Relaxed point defects in LuNi2Ge2 (I4/mmm)

Each is one defect in a periodic cell, named by the atoms that it adds and removes. Nearby atoms may have rearranged, and its site needn't be the most stable one. Unless it was free, the lattice is the bulk crystal's, which may come from another functional.

One interstitial H atom (Ge4HLu2Ni4), relaxed in r2SCAN with the lattice free:
11
Lattice="2.0184 -2.0399 -4.7892 -2.0184 2.0399 -4.7892 4.0163 4.0593 0" pbc="T T T"
Ge 2.023 1.907 -8.374
Ni 2.013 -0.016 -7.127
Ge 3.976 4.066 -6.083
Lu 1.984 2.028 -4.878
H 4.021 2.013 -4.105
Ge -0.015 0.101 -3.585
Ni 4.021 2.013 -2.572
Ni 2.013 -0.016 -2.47
Ni 2.003 4.053 -2.411
Ge 2.048 2 -1.294
Lu 0.024 -0.021 -0.089
